Relaxed structures from a DFT study of interstitial H near the interface of nitrided SiO2 on the polar faces of 4H-SiC

They can include metastable forms and reference structures, such as a clean host or a free molecule. Learned potentials proposed many of the starting structures, and made any amorphous part.

A periodic cell (C83H4N13O62Si122, net moment 1 μB), relaxed in r2SCAN:
284
Lattice="11.0972 0 0 -0.4268 11.089 0 -0.4669 -0.38 26.8402" pbc="T T T"
Si 5.069 7.974 0.391
C 7.995 0.726 0.564
C 6.364 6.52 0.625
C 3.265 7.297 0.554
C 2.029 2.07 0.716
C 0.207 7.966 0.676
C 10.133 2.955 0.806
N 5.008 1.407 0.937
C 1.224 5.077 0.869
N 8.375 8.818 0.887
N 5.426 9.651 0.853
N 2.463 10.275 0.941
N 10.55 10.991 0.906
N 7.096 3.631 0.981
N 4.195 4.304 0.961
N 9.253 5.846 1.004
Si 9.736 1.157 1.321
Si 2.014 8.567 1.292
Si 10.052 9.309 1.296
Si 7.12 10.043 1.282
Si 1.583 0.342 1.371
Si 6.685 1.929 1.362
Si 3.759 2.613 1.362
Si 0.77 3.351 1.427
Si 8.778 4.157 1.433
Si 5.838 4.817 1.411
Si 2.963 5.55 1.4
Si 8.039 7.1 1.374
Si 4.14 10.793 1.379
Si -0.153 6.268 1.464
H 4.965 7.689 2.35
C 9.689 1.151 3.224
C 2.009 8.509 3.209
C 10.129 9.255 3.211
C 7.131 10.045 3.204
C 1.584 0.394 3.257
C 6.714 1.875 3.253
C 3.715 2.614 3.261
C 0.75 3.351 3.295
C 8.834 4.108 3.302
C 5.854 4.861 3.293
C 2.897 5.593 3.284
C -0.114 6.305 3.316
C 7.97 7.076 3.263
C 4.147 10.75 3.263
C 4.997 7.789 3.439
Si 6.28 0.159 3.893
Si 3.291 0.892 3.899
Si 0.306 1.622 3.891
Si 8.411 2.372 3.896
Si 5.431 3.113 3.896
Si 2.457 3.853 3.909
Si 10.551 4.579 3.924
Si 7.556 5.349 3.92
Si 1.6 6.805 3.904
Si 9.689 7.552 3.898
Si 6.724 8.32 3.91
Si 3.696 9.04 3.912
Si 0.73 9.749 3.867
Si 8.845 10.505 3.855
Si 4.58 6.054 3.973
C 6.279 0.15 5.795
C 3.294 0.89 5.794
C 0.304 1.621 5.783
C 8.416 2.365 5.79
C 5.437 3.109 5.791
C 2.449 3.852 5.798
C 10.551 4.583 5.804
C 7.557 5.34 5.807
C 4.579 6.06 5.841
C 1.594 6.805 5.801
C 9.689 7.548 5.79
C 6.71 8.299 5.807
C 3.704 9.027 5.809
C 0.731 9.746 5.771
C 8.84 10.494 5.762
Si 1.585 0.382 6.401
Si 9.694 1.124 6.4
Si 6.71 1.874 6.422
Si 3.73 2.617 6.414
Si 0.738 3.349 6.411
Si 8.836 4.099 6.411
Si 5.858 4.831 6.442
Si 2.872 5.573 6.435
Si -0.125 6.317 6.411
Si 7.986 7.061 6.434
Si 4.997 7.797 6.436
Si 2.006 8.526 6.437
Si 10.121 9.269 6.411
Si 7.136 10.015 6.425
Si 4.142 10.748 6.431
C 1.586 0.375 8.284
C 9.692 1.115 8.28
C 6.709 1.874 8.314
C 3.735 2.616 8.295
C 0.738 3.348 8.294
C 8.83 4.099 8.286
C 5.854 4.829 8.327
C 2.875 5.572 8.311
C -0.131 6.319 8.292
C 7.986 7.053 8.325
C 4.995 7.789 8.326
C 2.005 8.521 8.334
C 10.121 9.27 8.309
C 7.13 10.008 8.316
C 4.142 10.741 8.325
Si -0.115 -0.096 8.94
Si 7.989 0.641 8.945
Si 5 1.379 8.949
Si 2.036 2.09 8.893
Si 10.096 2.848 8.874
Si 7.136 3.602 8.948
Si 1.162 5.105 8.901
Si 9.271 5.814 8.942
Si 8.416 8.782 8.949
Si 4.146 4.337 8.958
Si 6.275 6.556 8.957
Si 3.288 7.29 8.969
Si 0.292 8.031 8.96
Si 5.423 9.507 8.959
Si 2.431 10.246 8.963
C 10.088 2.844 10.726
C -0.108 -0.09 10.848
C 7.99 0.642 10.842
C 4.994 1.375 10.845
C 2.045 2.076 10.756
C 7.141 3.604 10.843
C 1.164 5.114 10.763
C 9.273 5.807 10.845
C 8.417 8.786 10.844
C 4.148 4.336 10.866
C 6.276 6.552 10.852
C 3.28 7.279 10.875
C 0.28 8.025 10.87
C 5.416 9.492 10.859
C 2.424 10.238 10.875
Si 0.733 3.341 11.165
Si 9.711 1.151 11.449
Si 7.992 7.055 11.45
Si 1.59 0.402 11.512
Si 6.702 1.88 11.454
Si 3.705 2.607 11.473
Si 8.868 4.071 11.453
Si 5.866 4.829 11.49
Si 2.845 5.547 11.499
Si -0.121 6.283 11.5
Si 4.987 7.759 11.507
Si 1.985 8.504 11.499
Si 10.12 9.288 11.488
Si 7.122 10.007 11.466
Si 4.141 10.734 11.473
C 0.734 3.333 12.89
C 9.727 1.176 13.349
C 6.686 1.887 13.323
C 7.998 7.062 13.314
C 3.688 2.615 13.382
C 8.901 4.055 13.375
C 5.902 4.835 13.405
C 2.825 5.507 13.435
C 4.969 7.727 13.431
C 1.968 8.492 13.383
C 10.114 9.316 13.399
C 7.114 10.012 13.353
C 4.138 10.716 13.363
C 1.591 0.42 13.505
C -0.129 6.258 13.454
Si 0.36 1.843 13.915
Si 8.407 2.361 13.944
Si 2.214 3.741 13.903
Si -0.373 4.388 13.918
Si 7.658 5.335 13.937
Si 3.684 8.988 13.944
Si 6.258 0.161 13.955
Si 3.333 0.89 14.015
Si 5.423 3.129 14
Si 9.676 7.587 13.971
Si 6.7 8.268 13.986
Si 8.808 10.557 13.958
Si 4.549 5.965 14.068
Si 1.567 6.737 14.087
Si 0.719 9.747 14.086
C 0.739 3.306 15.211
H 6.712 8.264 15.467
O 3.637 0.965 15.64
O 8.389 2.188 15.586
O 7.933 5.461 15.554
O 3.487 8.945 15.569
O 8.562 10.736 15.596
N 6.305 0.402 15.7
O 4.539 5.67 15.709
N 9.498 7.782 15.684
N 5.376 3.096 15.761
N 0.737 9.428 15.836
N 1.631 6.795 15.863
Si 7.926 0.747 16.209
Si 5.059 1.454 16.297
H 0.725 3.28 16.301
Si 2.134 8.433 16.307
Si 8.973 6.327 16.444
Si 5 4.482 16.742
O 10.344 5.445 16.694
Si -0.621 8.774 16.715
Si 0.607 6.246 17.166
O 6.109 5.158 17.722
O 0.032 7.672 17.73
O 7.92 0.842 17.79
O 3.903 3.905 17.836
O 8.207 6.771 17.768
O 2.596 8.396 17.835
O 4.904 1.491 17.912
O 9.763 9.678 17.852
Si 6.859 6.334 18.534
O 1.163 5.624 18.579
Si 3.987 2.557 18.749
O 5.934 7.654 18.71
O 0.253 0.643 18.87
O 2.507 1.953 18.971
Si 7.609 0.351 19.289
O 6.004 10.319 19.331
Si 9.997 10.447 19.25
Si 2.45 8.819 19.373
O 2.038 10.383 19.377
Si 1.708 0.713 19.588
Si 5.514 8.818 19.759
O 8.551 10.794 19.814
O 7.418 5.777 19.938
Si 0.665 6.326 19.995
O 3.925 8.757 20.02
O 7.405 1.701 20.149
O 10.124 6.169 20.052
O 1.42 7.783 20.097
O 4.636 2.758 20.203
O -0.386 9.784 20.587
Si 8.801 5.491 20.73
O 8.905 3.864 20.881
O 1.425 0.834 21.194
O 6.209 8.432 21.159
Si 7.904 2.673 21.356
O 1.134 5.56 21.351
Si 5.114 2.547 21.726
O 6.523 3.326 21.919
Si 0.211 10.646 21.853
O 5.434 1.007 22.15
O 8.62 6.157 22.182
O 7.603 10.372 22.199
O 8.643 1.797 22.507
Si 6.595 9.163 22.53
O 3.925 3.026 22.695
O 10.528 0.02 22.799
O 1.265 9.876 22.816
Si 1.26 5.737 22.948
Si 8.97 0.294 23.025
O 2.272 6.938 23.31
O 5.313 9.77 23.298
Si 5.282 0.204 23.549
O 1.854 4.368 23.54
Si 7.747 6.554 23.46
O 7.297 8.093 23.469
O 6.453 5.585 23.573
O -0.109 6.078 23.724
O 3.722 0.198 23.892
Si 3.173 3.581 24.001
Si 2.053 10.309 24.173
O 4.544 7.107 24.468
O 8.623 -0.004 24.596
O 4.266 4.508 24.747
Si 5.338 5.708 24.724
Si 2.965 7.432 24.673
O 6.142 0.857 24.781
O 8.634 6.48 24.787
O 2.64 8.991 24.889
O 2.613 2.474 25.032
Si 10.128 6.026 25.093
O 1.517 0.066 25.158
O -0.075 2.098 25.213
O 8.266 2.363 25.353
Si 7.6 0.862 25.525
O 10.008 4.444 25.47
Si 1.408 1.602 25.682
Si 9.736 2.892 25.826
O 2.398 6.616 25.984
O 6.208 5.732 26.095
O -0.329 7.155 26.108
H 0.799 4.698 26.619

A periodic cell (C83H4N13O62Si122, charge -1), relaxed in r2SCAN:
284
Lattice="11.0972 0 0 -0.4268 11.089 0 -0.4669 -0.38 26.8402" pbc="T T T"
C 7.972 0.694 0.542
C 3.229 7.26 0.628
C 2.014 2.051 0.717
C 6.315 6.507 0.733
C 0.18 7.938 0.671
C 10.111 2.93 0.802
N 5.376 9.54 0.841
N 4.993 1.366 0.925
C 1.188 5.043 0.859
N 8.357 8.78 0.887
N 2.432 10.239 0.939
N 10.532 10.977 0.88
N 7.082 3.599 0.973
N 4.178 4.271 0.967
N 9.237 5.809 0.988
Si 4.954 7.826 1.182
Si 9.716 1.124 1.326
Si 1.96 8.538 1.321
Si 10.042 9.288 1.288
Si 7.077 10 1.252
Si 1.558 0.314 1.367
Si 6.671 1.889 1.362
Si 3.748 2.577 1.366
Si 0.743 3.323 1.433
Si 8.763 4.132 1.44
Si 5.83 4.77 1.433
Si 2.916 5.496 1.414
Si 8.029 7.064 1.395
Si 4.128 10.741 1.363
Si -0.181 6.243 1.477
C 4.759 7.692 3.061
C 7.113 10.102 3.13
C 9.686 1.117 3.227
C 7.997 6.989 3.237
C 1.966 8.485 3.221
C 10.18 9.248 3.159
C 1.577 0.382 3.255
C 6.7 1.858 3.253
C 3.707 2.583 3.262
C 0.732 3.323 3.298
C 8.821 4.074 3.307
C 5.84 4.823 3.301
C 2.847 5.53 3.285
C -0.129 6.287 3.323
H 5.774 7.997 3.317
C 4.13 10.721 3.251
Si 3.664 8.997 3.837
Si 0.722 9.737 3.85
Si 6.271 0.133 3.866
Si 3.282 0.863 3.888
Si 0.286 1.596 3.885
Si 8.413 2.334 3.889
Si 5.422 3.087 3.897
Si 2.434 3.812 3.907
Si 10.538 4.567 3.919
Si 7.548 5.324 3.913
Si 4.539 6.026 3.879
Si 1.571 6.774 3.896
Si 9.659 7.597 3.915
Si 8.842 10.406 3.871
Si 7.396 8.511 4.102
C 6.287 0.132 5.784
C 3.297 0.871 5.788
C 0.311 1.61 5.785
C 8.418 2.352 5.792
C 5.436 3.093 5.791
C 2.453 3.833 5.798
C 10.554 4.567 5.807
C 7.563 5.329 5.806
C 4.587 6.064 5.775
C 1.597 6.786 5.796
C 9.713 7.53 5.812
C 6.736 8.294 5.834
C 3.721 8.999 5.755
C 0.738 9.735 5.766
C 8.859 10.509 5.792
Si 1.587 0.367 6.391
Si 9.703 1.124 6.408
Si 6.714 1.858 6.41
Si 3.732 2.598 6.405
Si 0.741 3.336 6.405
Si 8.837 4.086 6.402
Si 5.859 4.827 6.409
Si 2.884 5.565 6.404
Si -0.114 6.3 6.412
Si 5.012 7.786 6.387
Si 2.016 8.51 6.407
Si 10.126 9.261 6.412
Si 7.156 10.02 6.446
Si 4.152 10.724 6.399
Si 8.009 7.044 6.451
C 1.592 0.366 8.282
C 9.701 1.117 8.296
C 6.714 1.865 8.311
C 3.74 2.603 8.292
C 0.745 3.34 8.296
C 8.836 4.092 8.286
C 5.855 4.825 8.309
C 2.889 5.564 8.293
C -0.119 6.306 8.3
C 7.997 7.042 8.34
C 5.004 7.78 8.302
C 2.016 8.512 8.318
C 10.131 9.263 8.317
C 7.138 10.008 8.335
C 4.147 10.726 8.309
Si -0.108 -0.101 8.937
Si 7.998 0.641 8.947
Si 5.005 1.366 8.934
Si 2.041 2.08 8.886
Si 10.103 2.845 8.876
Si 7.138 3.597 8.933
Si 4.153 4.328 8.942
Si 1.176 5.096 8.893
Si 9.282 5.803 8.942
Si 6.279 6.549 8.943
Si 3.3 7.282 8.948
Si 8.425 8.777 8.949
Si 5.428 9.496 8.946
Si 2.438 10.236 8.948
Si 0.303 8.023 8.95
C 10.095 2.843 10.73
C -0.101 -0.093 10.85
C 7.997 0.641 10.848
C 5 1.367 10.838
C 2.052 2.071 10.754
C 7.146 3.602 10.836
C 1.176 5.108 10.76
C 9.282 5.803 10.848
C 6.281 6.548 10.846
C 8.424 8.783 10.847
C 4.155 4.33 10.859
C 3.288 7.273 10.866
C 0.289 8.02 10.868
C 5.421 9.486 10.854
C 2.431 10.231 10.869
Si 0.742 3.338 11.16
Si 9.718 1.15 11.445
Si 6.707 1.878 11.447
Si 8.873 4.068 11.446
Si 7.997 7.05 11.442
Si 1.598 0.397 11.504
Si 3.712 2.602 11.463
Si 5.872 4.825 11.48
Si 2.854 5.543 11.491
Si -0.111 6.279 11.493
Si 4.993 7.754 11.496
Si 1.993 8.498 11.49
Si 10.128 9.284 11.482
Si 7.127 10.004 11.46
Si 4.147 10.728 11.465
C 0.742 3.33 12.887
C 9.733 1.175 13.35
C 6.69 1.887 13.32
C 8.004 7.06 13.311
C 3.695 2.613 13.379
C 8.907 4.054 13.372
C 5.909 4.834 13.401
C 2.832 5.506 13.435
C 4.974 7.726 13.425
C 1.975 8.489 13.382
C 10.12 9.315 13.397
C 7.117 10.012 13.352
C 4.143 10.714 13.361
C 1.599 0.419 13.504
C -0.121 6.255 13.454
Si 0.366 1.841 13.911
Si 8.413 2.362 13.937
Si 2.222 3.739 13.899
Si -0.367 4.386 13.911
Si 7.666 5.334 13.933
Si 3.69 8.986 13.939
Si 6.261 0.162 13.952
Si 3.34 0.89 14.013
Si 5.428 3.13 13.995
Si 9.683 7.585 13.963
Si 6.705 8.267 13.98
Si 8.811 10.557 13.955
Si 4.557 5.966 14.06
Si 1.574 6.735 14.088
Si 0.725 9.747 14.079
C 0.745 3.305 15.209
H 6.717 8.26 15.462
O 3.642 0.97 15.642
O 8.392 2.195 15.58
O 7.946 5.459 15.552
O 3.493 8.944 15.566
O 8.559 10.741 15.594
N 6.305 0.41 15.7
O 4.55 5.682 15.705
N 9.508 7.781 15.678
N 5.379 3.105 15.76
N 0.742 9.433 15.833
N 1.635 6.798 15.872
Si 7.926 0.756 16.203
Si 5.062 1.466 16.3
H 0.73 3.28 16.299
Si 2.138 8.44 16.303
Si 8.982 6.329 16.439
Si 5.009 4.495 16.736
O 10.352 5.45 16.71
Si -0.619 8.78 16.707
Si 0.609 6.259 17.181
O 6.119 5.172 17.718
O 0.031 7.687 17.734
O 7.915 0.869 17.784
O 3.913 3.929 17.837
O 8.216 6.783 17.76
O 2.595 8.419 17.833
O 9.754 9.688 17.836
O 4.909 1.516 17.918
Si 6.866 6.353 18.525
O 1.153 5.651 18.607
O 5.943 7.676 18.692
O 0.273 0.65 18.826
Si 3.993 2.586 18.756
O 2.51 1.982 18.961
Si 10.002 10.471 19.224
Si 7.612 0.384 19.285
O 6.018 10.339 19.328
Si 2.46 8.848 19.37
O 2.064 10.416 19.38
Si 1.714 0.737 19.571
Si 5.528 8.835 19.75
O 8.994 -0.246 19.797
O 7.421 5.806 19.932
Si 0.668 6.367 20.024
O 3.938 8.774 20.01
O 7.397 1.732 20.145
O 10.124 6.212 20.106
O 1.423 7.826 20.099
O 4.617 2.8 20.222
O -0.384 9.809 20.56
Si 8.789 5.518 20.751
O 8.908 3.89 20.867
O 6.229 8.443 21.144
O 1.403 0.868 21.169
Si 7.901 2.706 21.351
O 1.164 5.626 21.379
Si 5.109 2.603 21.748
Si 0.197 10.676 21.831
O 6.528 3.376 21.912
O 5.421 1.06 22.154
O 8.55 6.142 22.21
O 7.582 10.426 22.159
O 8.639 1.833 22.5
Si 6.599 9.202 22.508
O 3.953 3.101 22.743
O 10.509 0.044 22.769
O 1.253 9.906 22.787
Si 8.954 0.325 23.012
Si 1.264 5.766 22.986
O 5.294 9.797 23.244
O 2.324 6.913 23.397
Si 5.269 0.226 23.539
O 1.807 4.36 23.538
Si 7.704 6.601 23.49
O 7.333 8.161 23.456
O 6.355 5.716 23.634
O -0.126 6.116 23.718
O 3.708 0.21 23.871
Si 3.156 3.644 24.034
Si 2.019 10.348 24.158
O 8.606 -0.001 24.571
O 4.542 7.295 24.707
O 6.133 0.857 24.77
O 4.179 4.661 24.762
Si 5.27 5.847 24.82
O 8.606 6.496 24.8
Si 2.942 7.497 24.767
O 2.543 9.037 24.913
O 1.486 0.12 25.117
O 2.623 2.515 25.057
Si 10.103 6.029 25.092
O -0.075 2.137 25.208
O 8.256 2.355 25.339
O 9.973 4.444 25.435
Si 7.591 0.855 25.529
Si 1.401 1.638 25.691
Si 9.718 2.895 25.83
O 2.423 6.661 26.062
O -0.323 7.133 26.099
O 6.12 5.835 26.182
H 0.76 4.667 26.609

A periodic cell (C83H4N13O62Si122, charge -1), relaxed in r2SCAN:
284
Lattice="11.0972 0 0 -0.4268 11.089 0 -0.4669 -0.38 26.8402" pbc="T T T"
Si 4.988 8.037 0.128
C 7.973 0.733 0.564
C 6.324 6.55 0.57
C 3.221 7.276 0.591
C 2.005 2.07 0.712
C 0.19 7.971 0.69
C 10.107 2.957 0.805
N 5.402 9.669 0.842
N 4.984 1.42 0.934
C 1.191 5.074 0.881
N 8.347 8.829 0.884
N 10.527 10.995 0.907
N 7.069 3.645 0.971
N 4.159 4.309 0.963
N 9.222 5.855 1.007
N 2.44 10.274 0.95
Si 9.711 1.16 1.315
Si 6.659 1.942 1.349
Si 1.999 8.556 1.296
Si 10.025 9.31 1.287
Si 7.076 10.043 1.27
Si 1.565 0.34 1.365
Si 3.734 2.622 1.355
Si 0.744 3.351 1.422
Si 8.75 4.168 1.421
Si 5.806 4.848 1.374
Si 2.933 5.564 1.403
Si 7.99 7.111 1.353
Si 4.128 10.789 1.362
Si -0.182 6.273 1.463
H 4.957 7.738 2.323
C 9.667 1.155 3.223
C 6.692 1.884 3.247
C 1.988 8.515 3.22
C 10.107 9.26 3.21
C 7.109 10.051 3.203
C 1.562 0.398 3.258
C 3.692 2.619 3.26
C 0.727 3.353 3.296
C 8.811 4.114 3.297
C 5.831 4.872 3.275
C 2.871 5.593 3.294
C -0.138 6.309 3.32
C 7.945 7.085 3.256
C 4.127 10.758 3.259
C 4.977 7.798 3.409
Si 8.822 10.508 3.847
Si 6.258 0.166 3.882
Si 3.273 0.895 3.89
Si 0.285 1.625 3.886
Si 8.39 2.379 3.886
Si 5.409 3.125 3.88
Si 2.435 3.858 3.905
Si 10.528 4.583 3.917
Si 7.531 5.358 3.904
Si 1.579 6.81 3.901
Si 9.664 7.557 3.888
Si 6.696 8.325 3.896
Si 3.681 9.042 3.899
Si 0.71 9.751 3.862
Si 4.559 6.069 3.952
C 6.262 0.157 5.792
C 3.277 0.895 5.792
C 0.287 1.625 5.783
C 8.398 2.371 5.787
C 5.419 3.117 5.783
C 2.431 3.855 5.799
C 10.534 4.587 5.803
C 7.539 5.346 5.8
C 4.562 6.068 5.832
C 1.575 6.81 5.803
C 9.67 7.553 5.788
C 6.692 8.304 5.803
C 3.689 9.032 5.806
C 0.713 9.751 5.772
C 8.823 10.499 5.761
Si 1.568 0.386 6.394
Si 9.677 1.129 6.392
Si 6.692 1.88 6.412
Si 3.714 2.622 6.405
Si 0.721 3.353 6.405
Si 8.817 4.104 6.402
Si 5.84 4.838 6.429
Si 2.857 5.578 6.426
Si -0.142 6.322 6.405
Si 7.968 7.066 6.424
Si 4.981 7.802 6.427
Si 1.99 8.531 6.429
Si 10.103 9.273 6.404
Si 7.118 10.02 6.415
Si 4.126 10.752 6.422
C 1.573 0.379 8.282
C 9.679 1.12 8.278
C 6.696 1.88 8.31
C 3.723 2.621 8.292
C 0.725 3.352 8.293
C 8.817 4.104 8.283
C 5.84 4.835 8.322
C 2.863 5.577 8.308
C -0.145 6.323 8.291
C 7.972 7.057 8.322
C 4.982 7.793 8.323
C 1.992 8.526 8.332
C 10.108 9.274 8.307
C 7.117 10.012 8.313
C 4.129 10.746 8.322
Si -0.127 -0.092 8.933
Si 7.976 0.646 8.937
Si 4.987 1.384 8.942
Si 2.024 2.094 8.887
Si 10.083 2.853 8.868
Si 7.123 3.607 8.941
Si 1.151 5.11 8.896
Si 9.258 5.818 8.937
Si 8.403 8.786 8.943
Si 4.134 4.342 8.952
Si 6.263 6.561 8.951
Si 3.276 7.294 8.963
Si 0.28 8.035 8.955
Si 5.41 9.511 8.952
Si 2.419 10.25 8.957
C 10.079 2.847 10.723
C -0.117 -0.086 10.845
C 7.981 0.646 10.838
C 4.986 1.38 10.841
C 2.037 2.08 10.753
C 7.132 3.608 10.84
C 1.156 5.118 10.762
C 9.265 5.811 10.845
C 8.408 8.789 10.842
C 4.14 4.341 10.865
C 6.269 6.556 10.851
C 3.272 7.282 10.874
C 0.271 8.028 10.869
C 5.407 9.496 10.855
C 2.415 10.241 10.873
Si 0.725 3.346 11.16
Si 9.702 1.155 11.442
Si 6.694 1.884 11.448
Si 8.859 4.074 11.447
Si 7.984 7.058 11.448
Si 1.582 0.406 11.505
Si 3.697 2.612 11.467
Si 5.859 4.833 11.489
Si 2.838 5.552 11.499
Si -0.128 6.287 11.499
Si 4.98 7.762 11.503
Si 1.977 8.507 11.496
Si 10.112 9.291 11.484
Si 7.114 10.01 11.46
Si 4.133 10.738 11.466
C 0.73 3.336 12.886
C 9.721 1.178 13.345
C 6.681 1.89 13.319
C 7.996 7.066 13.317
C 7.108 10.015 13.348
C 3.684 2.619 13.379
C 8.898 4.055 13.37
C 5.902 4.839 13.408
C 2.822 5.511 13.441
C 4.965 7.73 13.429
C 1.964 8.494 13.383
C 10.11 9.319 13.397
C 4.134 10.72 13.357
C 1.586 0.424 13.5
C -0.131 6.261 13.457
Si 0.354 1.846 13.909
Si 8.402 2.362 13.94
Si 2.209 3.743 13.901
Si -0.378 4.39 13.914
Si 7.663 5.338 13.941
Si 3.68 8.992 13.939
Si 6.254 0.164 13.951
Si 3.329 0.894 14.008
Si 5.42 3.132 13.998
Si 9.675 7.591 13.975
Si 6.696 8.271 13.984
Si 8.803 10.558 13.953
Si 4.549 5.968 14.072
Si 1.565 6.741 14.098
Si 0.715 9.752 14.084
C 0.732 3.305 15.208
H 6.71 8.268 15.465
O 3.633 0.968 15.631
O 8.385 2.186 15.582
O 7.97 5.456 15.555
O 3.488 8.958 15.563
O 8.559 10.734 15.59
N 6.302 0.403 15.696
O 4.553 5.674 15.714
N 9.512 7.783 15.689
N 5.377 3.097 15.759
N 0.738 9.439 15.834
N 1.641 6.806 15.875
Si 7.924 0.744 16.207
Si 5.055 1.455 16.292
H 0.717 3.279 16.297
Si 2.138 8.449 16.308
Si 9.004 6.324 16.453
Si 5.015 4.484 16.747
O 10.377 5.451 16.727
Si -0.614 8.782 16.723
Si 0.635 6.261 17.206
O 6.136 5.149 17.724
O 0.044 7.689 17.74
O 7.932 0.831 17.786
O 3.915 3.909 17.835
O 8.229 6.771 17.768
O 2.603 8.433 17.831
O 4.889 1.484 17.902
O 9.774 9.691 17.858
Si 6.894 6.317 18.548
O 1.222 5.659 18.613
Si 3.986 2.558 18.748
O 5.963 7.633 18.719
O 0.264 0.647 18.88
O 2.499 1.977 18.979
Si 7.628 0.35 19.292
O 6.032 10.309 19.324
Si 10.014 10.449 19.268
Si 2.471 8.85 19.375
O 2.071 10.417 19.384
Si 1.715 0.73 19.609
Si 5.54 8.809 19.759
O 8.566 10.793 19.828
O 7.486 5.746 19.931
O 3.951 8.767 20
O 7.435 1.711 20.133
O 10.208 6.111 20.09
Si 0.744 6.338 20.063
O 1.435 7.83 20.094
O 4.658 2.74 20.187
O -0.364 9.791 20.599
Si 8.858 5.481 20.763
O 8.926 3.856 20.957
O 1.428 0.84 21.21
O 6.226 8.411 21.152
Si 7.909 2.655 21.378
O 1.276 5.666 21.435
Si 5.115 2.514 21.718
O 6.518 3.302 21.909
Si 0.233 10.641 21.881
O 5.465 0.975 22.12
O 8.677 6.233 22.167
O 7.643 10.274 22.244
O 8.615 1.736 22.511
Si 6.577 9.105 22.554
O 3.905 2.97 22.661
O 10.537 0.011 22.813
O 1.285 9.872 22.833
Si 8.973 0.246 23.047
Si 1.417 5.881 23.053
O 5.295 9.75 23.285
Si 5.276 0.189 23.531
Si 7.805 6.517 23.483
O 2.251 7.155 23.495
O 7.178 7.992 23.505
O 2.096 4.537 23.623
O 6.673 5.378 23.62
O -0.042 6.008 23.741
O 3.713 0.233 23.842
Si 3.274 3.547 24.033
O 4.541 6.726 24.103
Si 2.095 10.287 24.194
O 8.626 -0.024 24.621
Si 5.451 5.528 24.668
O 6.143 0.835 24.76
O 4.53 4.204 24.814
O 8.733 6.572 24.776
Si 3.232 7.458 24.837
O 2.783 9.055 24.94
O 2.577 2.467 25.008
Si 10.191 6.027 25.096
O 1.53 0.053 25.159
O -0.096 2.087 25.212
O 8.254 2.355 25.343
Si 7.589 0.855 25.526
O 9.975 4.448 25.477
Si 1.393 1.589 25.671
Si 9.719 2.893 25.823
O 2.395 6.567 26.022
O 6.258 5.769 26.062
O -0.291 7.147 26.131
H 0.786 4.703 26.632
